Relaxed crystal structures

BeSiO3 (Ibam), relaxed in PBE0:
{"group": "Ibam", "cell": {"a": 4.644, "b": 10.537, "c": 8.666}, "sites": [["Be", "4a", 0, 0, 0.25], ["Be", "4b", 0.5, 0, 0.25], ["Si", "8j", 0.1959, 0.161, 0], ["O", "8j", 0.1379, 0.7956, 0], ["O", "16k", 0.2498, 0.423, 0.3464]]}

MgGeO3 (P-31c), relaxed in r2SCAN:
{"group": "P-31c", "cell": {"a": 4.933, "c": 9.322}, "sites": [["Ge", "2a", 0, 0, 0.25], ["Ge", "2c", "1/3", "2/3", 0.25], ["Mg", "4f", "1/3", "2/3", 0.9551], ["O", "12i", 0.3018, 0.9611, 0.1347]]}
